Relaxed structures: I-42d CuAlSe2(101) on R3m MoS2(0001)

2 cells of CuAlSe2(101) on 8 of MoS2(0001), with [010] along [10-10]; the film is strained by +3.0% and −1.3% in the plane and −0.4% along its normal. The learned potential PET-MAD placed the film on the substrate, for up to three pairs of terminations. DFT then relaxed up to 6 Å on each side of the interface, with the rest of the substrate held and the rest of the film rigid, and the same atoms of each slab alone.

The interface (20 Al, 20 Cu, 32 Mo, 64 S and 40 Se atoms), relaxed in r2SCAN+rVV10:
176
Lattice="0 5.5037 0 -12.7102 0 0 0 0 61.44" pbc="T T F"
S -11.123 0.926 6.819
S -7.946 0.926 6.819
S -4.768 0.926 6.819
S -1.591 0.926 6.819
S -9.535 3.678 6.819
S -6.357 3.678 6.819
S -3.18 3.678 6.819
S -0.002 3.678 6.819
Mo -9.535 0.008 8.373
Mo -6.358 0.008 8.373
Mo -3.18 0.008 8.373
Mo -0.003 0.008 8.373
Mo -11.124 2.76 8.373
Mo -7.946 2.76 8.373
Mo -4.769 2.76 8.373
Mo -1.591 2.76 8.373
S -11.123 0.927 9.927
S -7.946 0.927 9.927
S -4.768 0.927 9.927
S -1.591 0.927 9.927
S -9.535 3.679 9.927
S -6.357 3.679 9.927
S -3.179 3.679 9.927
S -0.002 3.679 9.927
S -9.533 0 12.962
S -6.355 0 12.962
S -3.178 0 12.962
S 0 0 12.962
S -11.121 2.752 12.962
S -7.944 2.752 12.962
S -4.766 2.752 12.962
S -1.589 2.752 12.962
Mo -9.533 1.835 14.516
Mo -6.355 1.835 14.516
Mo -3.178 1.835 14.516
Mo 0 1.835 14.516
Mo -11.121 4.586 14.516
Mo -7.944 4.586 14.516
Mo -4.766 4.586 14.516
Mo -1.589 4.586 14.516
S -9.533 0 16.071
S -6.355 0 16.071
S -3.178 0 16.071
S 0 0 16.071
S -11.121 2.752 16.071
S -7.944 2.752 16.071
S -4.766 2.752 16.071
S -1.589 2.752 16.071
S -9.533 1.835 19.165
S -6.355 1.835 19.165
S -3.178 1.835 19.165
S 0 1.835 19.165
S -11.121 4.586 19.165
S -7.944 4.586 19.165
S -4.766 4.586 19.165
S -1.589 4.586 19.165
Mo -11.121 0.917 20.719
Mo -7.944 0.917 20.719
Mo -4.766 0.917 20.719
Mo -1.589 0.917 20.719
Mo -9.533 3.669 20.719
Mo -6.355 3.669 20.719
Mo -3.178 3.669 20.719
Mo 0 3.669 20.719
S -9.533 1.835 22.274
S -6.355 1.835 22.274
S -3.178 1.835 22.274
S 0 1.835 22.274
S -11.121 4.586 22.274
S -7.944 4.586 22.274
S -4.766 4.586 22.274
S -1.589 4.586 22.274
S -11.131 0.909 25.342
S -7.95 0.914 25.302
S -4.748 0.902 25.308
S -1.58 0.902 25.347
S -3.175 3.65 25.343
S -9.539 3.673 25.309
S -6.357 3.657 25.3
S -0.019 3.667 25.335
Mo -6.356 5.501 26.844
Mo -7.952 2.747 26.857
Mo -4.78 2.734 26.868
Mo -1.599 2.728 26.9
Mo -11.117 2.76 26.866
Mo -9.52 5.5 26.873
Mo -3.175 5.486 26.886
Mo -0.001 5.492 26.912
S -7.931 0.915 28.421
S -4.771 0.892 28.403
S -0.002 3.631 28.41
S -9.525 3.669 28.431
S -6.374 3.681 28.394
S -11.081 0.944 28.454
S -1.596 0.896 28.466
S -3.225 3.645 28.49
Cu -3.984 3.541 30.63
Cu -10.807 0.946 30.726
Se -5.812 2.132 31.119
Se -12.326 4.781 31.212
Cu -7.482 3.282 32.249
Se -9.64 2.257 32.333
Cu -1.157 0.565 32.358
Se -3.276 5.013 32.38
Al -5.16 0.94 33.005
Al -11.504 3.682 33.066
Se -7.054 5.074 33.679
Se -0.688 2.33 33.762
Al -8.977 0.891 34.246
Al -2.639 3.632 34.271
Se -4.5 2.255 34.91
Se -10.828 5.024 34.927
Cu -0.061 0.827 35.529
Cu -6.427 3.608 35.497
Se -8.327 2.247 36.134
Se -1.971 4.999 36.134
Cu -3.888 0.848 36.754
Cu -10.243 3.599 36.754
Se -12.171 2.261 37.381
Se -5.816 5.013 37.381
Al -7.72 0.862 38
Al -1.365 3.614 38
Se -3.277 2.269 38.611
Se -9.632 5.021 38.611
Al -11.539 0.865 39.226
Al -5.184 3.617 39.226
Se -7.085 2.258 39.844
Se -0.73 5.01 39.844
Cu -2.653 0.854 40.466
Cu -9.008 3.605 40.466
Se -10.92 2.247 41.089
Se -4.565 4.999 41.089
Cu -6.481 0.848 41.709
Cu -0.126 3.599 41.709
Se -2.054 2.261 42.337
Se -8.409 5.013 42.337
Al -10.313 0.862 42.955
Al -3.958 3.614 42.955
Se -5.87 2.269 43.567
Se -12.225 5.021 43.567
Al -1.422 0.865 44.182
Al -7.777 3.617 44.182
Se -9.678 2.258 44.8
Se -3.323 5.01 44.8
Cu -5.246 0.854 45.421
Cu -11.601 3.605 45.421
Se -0.802 2.247 46.045
Se -7.158 4.999 46.045
Cu -9.074 0.848 46.665
Cu -2.718 3.599 46.665
Se -4.647 2.261 47.292
Se -11.002 5.013 47.292
Al -0.196 0.862 47.911
Al -6.551 3.614 47.911
Se -8.463 2.269 48.522
Se -2.108 5.021 48.522
Al -4.015 0.865 49.138
Al -10.37 3.617 49.138
Se -12.26 2.263 49.739
Se -5.905 5.015 49.739
Cu -7.851 0.805 50.405
Cu -1.496 3.557 50.405
Se -3.43 2.244 51.003
Se -9.785 4.996 51.003
Cu -11.615 1.033 51.725
Cu -5.26 3.784 51.725
Se -7.179 2.336 52.13
Se -0.824 5.088 52.13
Al -2.788 0.866 52.899
Al -9.144 3.618 52.899
Al -6.686 0.4 53.378
Al -0.331 3.152 53.378
Se -10.921 2.211 53.691
Se -4.566 4.962 53.691
Se -2.03 2.244 54.634
Se -8.385 4.995 54.634

The strained slab of I-42d CuAlSe2(101) alone (20 Al, 20 Cu and 40 Se atoms), relaxed in r2SCAN+rVV10:
80
Lattice="0 5.5037 0 -12.7102 0 0 0 0 38.4" pbc="T T F"
Se -5.89 1.873 7.329
Se -12.245 4.624 7.329
Cu -10.901 0.77 8.036
Cu -4.545 3.523 8.036
Cu -0.801 0.553 8.648
Cu -7.155 3.305 8.648
Se -9.538 2.374 8.901
Se -3.183 5.127 8.902
Al -5.188 0.958 9.389
Al -11.543 3.709 9.389
Se -0.705 2.322 10.152
Se -7.06 5.074 10.151
Al -9.021 0.879 10.725
Al -2.665 3.631 10.725
Se -4.536 2.25 11.341
Se -10.891 5.002 11.341
Cu -0.085 0.849 11.955
Cu -6.44 3.601 11.955
Se -8.341 2.244 12.581
Se -1.986 4.996 12.581
Cu -3.902 0.845 13.201
Cu -10.257 3.596 13.201
Se -12.185 2.258 13.828
Se -5.83 5.01 13.828
Al -7.734 0.859 14.447
Al -1.379 3.611 14.447
Se -3.291 2.266 15.058
Se -9.646 5.018 15.058
Al -11.554 0.862 15.674
Al -5.199 3.614 15.674
Se -7.099 2.255 16.291
Se -0.744 5.007 16.291
Cu -2.667 0.851 16.913
Cu -9.023 3.602 16.913
Se -10.934 2.244 17.537
Se -4.579 4.996 17.537
Cu -6.495 0.845 18.156
Cu -0.14 3.596 18.156
Se -2.068 2.258 18.784
Se -8.423 5.01 18.784
Al -10.327 0.859 19.402
Al -3.972 3.611 19.402
Se -5.885 2.266 20.014
Se -12.24 5.018 20.014
Al -1.437 0.862 20.629
Al -7.792 3.614 20.629
Se -9.692 2.255 21.247
Se -3.337 5.007 21.247
Cu -5.261 0.851 21.868
Cu -11.616 3.602 21.868
Se -0.817 2.244 22.492
Se -7.172 4.996 22.492
Cu -9.088 0.845 23.112
Cu -2.733 3.596 23.112
Se -4.661 2.258 23.739
Se -11.016 5.01 23.739
Al -0.21 0.859 24.358
Al -6.565 3.611 24.358
Se -8.477 2.266 24.969
Se -2.122 5.018 24.969
Al -4.03 0.862 25.585
Al -10.385 3.614 25.585
Se -12.275 2.26 26.186
Se -5.919 5.012 26.186
Cu -7.865 0.802 26.852
Cu -1.51 3.554 26.852
Se -3.444 2.241 27.45
Se -9.799 4.993 27.45
Cu -11.63 1.03 28.172
Cu -5.275 3.781 28.172
Se -7.193 2.333 28.577
Se -0.838 5.085 28.577
Al -2.803 0.863 29.346
Al -9.158 3.615 29.346
Al -6.701 0.397 29.825
Al -0.345 3.149 29.825
Se -10.936 2.207 30.138
Se -4.581 4.959 30.138
Se -2.044 2.24 31.081
Se -8.399 4.992 31.081

The interface (20 Al, 20 Cu, 32 Mo, 64 S and 40 Se atoms), relaxed in r2SCAN+rVV10:
176
Lattice="0 5.5037 0 -12.7102 0 0 0 0 61.44" pbc="T T F"
S -11.123 0.926 6.547
S -7.946 0.926 6.547
S -4.768 0.926 6.547
S -1.591 0.926 6.547
S -9.535 3.678 6.547
S -6.357 3.678 6.547
S -3.18 3.678 6.547
S -0.002 3.678 6.547
Mo -9.535 0.008 8.101
Mo -6.358 0.008 8.101
Mo -3.18 0.008 8.101
Mo -0.003 0.008 8.101
Mo -11.124 2.76 8.101
Mo -7.946 2.76 8.101
Mo -4.769 2.76 8.101
Mo -1.591 2.76 8.101
S -11.123 0.927 9.655
S -7.946 0.927 9.655
S -4.768 0.927 9.655
S -1.591 0.927 9.655
S -9.535 3.679 9.655
S -6.357 3.679 9.655
S -3.179 3.679 9.655
S -0.002 3.679 9.655
S -9.533 0 12.69
S -6.355 0 12.69
S -3.178 0 12.69
S 0 0 12.69
S -11.121 2.752 12.69
S -7.944 2.752 12.69
S -4.766 2.752 12.69
S -1.589 2.752 12.69
Mo -9.533 1.835 14.244
Mo -6.355 1.835 14.244
Mo -3.178 1.835 14.244
Mo 0 1.835 14.244
Mo -11.121 4.586 14.244
Mo -7.944 4.586 14.244
Mo -4.766 4.586 14.244
Mo -1.589 4.586 14.244
S -9.533 0 15.799
S -6.355 0 15.799
S -3.178 0 15.799
S 0 0 15.799
S -11.121 2.752 15.799
S -7.944 2.752 15.799
S -4.766 2.752 15.799
S -1.589 2.752 15.799
S -9.533 1.835 18.893
S -6.355 1.835 18.893
S -3.178 1.835 18.893
S 0 1.835 18.893
S -11.121 4.586 18.893
S -7.944 4.586 18.893
S -4.766 4.586 18.893
S -1.589 4.586 18.893
Mo -11.121 0.917 20.447
Mo -7.944 0.917 20.447
Mo -4.766 0.917 20.447
Mo -1.589 0.917 20.447
Mo -9.533 3.669 20.447
Mo -6.355 3.669 20.447
Mo -3.178 3.669 20.447
Mo 0 3.669 20.447
S -9.533 1.835 22.002
S -6.355 1.835 22.002
S -3.178 1.835 22.002
S 0 1.835 22.002
S -11.121 4.586 22.002
S -7.944 4.586 22.002
S -4.766 4.586 22.002
S -1.589 4.586 22.002
S -11.133 0.901 25.044
S -7.952 0.902 25.047
S -1.601 0.906 25.044
S -9.539 3.649 25.045
S -3.192 3.662 25.049
S -0.007 3.658 25.042
S -4.775 0.905 25.051
S -6.365 3.653 25.051
Mo -11.13 2.734 26.596
Mo -7.954 2.735 26.605
Mo -4.776 2.738 26.604
Mo -1.598 2.745 26.592
Mo -9.546 5.484 26.593
Mo -6.363 5.489 26.6
Mo -3.188 5.494 26.605
Mo -0.011 5.492 26.598
S -7.96 0.889 28.142
S -1.597 0.921 28.141
S -0.004 3.652 28.147
S -11.131 0.9 28.157
S -4.777 0.905 28.163
S -9.546 3.653 28.157
S -6.363 3.657 28.157
S -3.186 3.656 28.159
Se -7.626 2.251 31.182
Se -1.262 4.948 31.198
Se -11.473 2.281 32.056
Se -5.112 5.034 32.065
Al -9.348 1.359 32.413
Al -2.999 4.084 32.419
Al -0.523 0.878 32.89
Al -6.881 3.648 32.899
Se -2.504 2.136 33.641
Se -8.861 4.91 33.637
Cu -4.439 0.712 34.037
Cu -10.785 3.463 34.021
Se -6.247 2.252 34.779
Se -12.597 4.999 34.778
Cu -8.182 0.917 35.374
Cu -1.823 3.661 35.366
Se -10.12 2.24 36.025
Se -3.761 4.986 36.027
Al -12.002 0.88 36.647
Al -5.647 3.632 36.647
Se -1.204 2.225 37.259
Se -7.559 4.977 37.259
Al -3.111 0.877 37.874
Al -9.466 3.629 37.874
Se -5.012 2.236 38.492
Se -11.367 4.988 38.492
Cu -6.935 0.889 39.113
Cu -0.58 3.641 39.113
Se -8.847 2.247 39.737
Se -2.492 4.999 39.737
Cu -10.763 0.895 40.357
Cu -4.408 3.647 40.357
Se -12.691 2.233 40.984
Se -6.336 4.985 40.984
Al -1.885 0.88 41.602
Al -8.24 3.632 41.602
Se -3.797 2.225 42.214
Se -10.152 4.977 42.214
Al -5.704 0.877 42.829
Al -12.059 3.629 42.829
Se -7.605 2.236 43.447
Se -1.25 4.988 43.447
Cu -9.528 0.889 44.069
Cu -3.173 3.641 44.069
Se -11.44 2.247 44.692
Se -5.085 4.999 44.692
Cu -0.646 0.895 45.312
Cu -7.001 3.647 45.312
Se -2.574 2.233 45.939
Se -8.929 4.985 45.939
Al -4.478 0.88 46.558
Al -10.833 3.632 46.558
Se -6.39 2.225 47.17
Se -0.035 4.977 47.17
Al -8.297 0.877 47.785
Al -1.942 3.629 47.785
Se -10.198 2.236 48.403
Se -3.843 4.988 48.403
Cu -12.121 0.889 49.024
Cu -5.766 3.641 49.024
Se -1.323 2.247 49.648
Se -7.678 4.999 49.648
Cu -3.222 0.893 50.272
Cu -9.577 3.645 50.272
Se -5.13 2.239 50.885
Se -11.486 4.991 50.885
Al -7.001 0.863 51.509
Al -0.645 3.615 51.509
Se -8.956 2.174 52.078
Se -2.601 4.926 52.078
Al -10.839 0.788 52.842
Al -4.484 3.54 52.842
Se -0.151 2.108 53.317
Se -6.506 4.86 53.317
Cu -2.533 1.21 53.582
Cu -8.888 3.962 53.582
Cu -5.128 0.971 54.123
Cu -11.483 3.723 54.123
Se -3.81 2.617 54.908
Se -10.165 5.369 54.908

The strained slab of I-42d CuAlSe2(101) alone (20 Al, 20 Cu and 40 Se atoms), relaxed in r2SCAN+rVV10:
80
Lattice="0 5.5037 0 -12.7102 0 0 0 0 38.4" pbc="T T F"
Se -7.651 2.259 7.31
Se -1.296 5.01 7.31
Se -11.467 2.287 8.263
Se -5.112 5.039 8.263
Al -9.341 1.357 8.58
Al -2.985 4.108 8.579
Al -0.53 0.877 9.046
Al -6.885 3.629 9.046
Se -2.497 2.158 9.805
Se -8.852 4.909 9.805
Cu -4.427 0.733 10.22
Cu -10.783 3.485 10.22
Se -6.255 2.254 10.945
Se -12.61 5.005 10.945
Cu -8.185 0.918 11.543
Cu -1.829 3.67 11.543
Se -10.124 2.237 12.201
Se -3.769 4.989 12.201
Al -12.013 0.882 12.818
Al -5.657 3.633 12.818
Se -1.214 2.227 13.43
Se -7.569 4.979 13.43
Al -3.122 0.879 14.045
Al -9.477 3.63 14.045
Se -5.022 2.238 14.663
Se -11.377 4.99 14.663
Cu -6.946 0.89 15.284
Cu -0.59 3.642 15.284
Se -8.857 2.248 15.908
Se -2.502 5 15.908
Cu -10.773 0.896 16.528
Cu -4.418 3.648 16.528
Se -12.701 2.235 17.155
Se -6.346 4.987 17.155
Al -1.895 0.882 17.774
Al -8.251 3.633 17.774
Se -3.807 2.227 18.386
Se -10.163 4.979 18.386
Al -5.715 0.879 19.001
Al -12.07 3.63 19.001
Se -7.615 2.238 19.619
Se -1.26 4.99 19.619
Cu -9.539 0.89 20.24
Cu -3.183 3.642 20.24
Se -11.45 2.248 20.864
Se -5.095 5 20.864
Cu -0.656 0.896 21.484
Cu -7.011 3.648 21.484
Se -2.584 2.235 22.111
Se -8.939 4.987 22.111
Al -4.488 0.882 22.729
Al -10.844 3.633 22.729
Se -6.4 2.227 23.341
Se -0.045 4.979 23.341
Al -8.308 0.879 23.956
Al -1.953 3.63 23.956
Se -10.208 2.238 24.574
Se -3.853 4.99 24.574
Cu -12.132 0.89 25.195
Cu -5.777 3.642 25.195
Se -1.333 2.248 25.819
Se -7.688 5 25.819
Cu -3.233 0.895 26.443
Cu -9.588 3.647 26.443
Se -5.141 2.24 27.056
Se -11.496 4.992 27.056
Al -7.011 0.864 27.681
Al -0.656 3.616 27.681
Se -8.967 2.175 28.25
Se -2.611 4.927 28.25
Al -10.85 0.789 29.013
Al -4.495 3.541 29.013
Se -0.161 2.11 29.488
Se -6.516 4.862 29.488
Cu -2.543 1.211 29.753
Cu -8.899 3.963 29.753
Cu -5.138 0.973 30.295
Cu -11.494 3.724 30.295
Se -3.821 2.619 31.079
Se -10.176 5.371 31.079
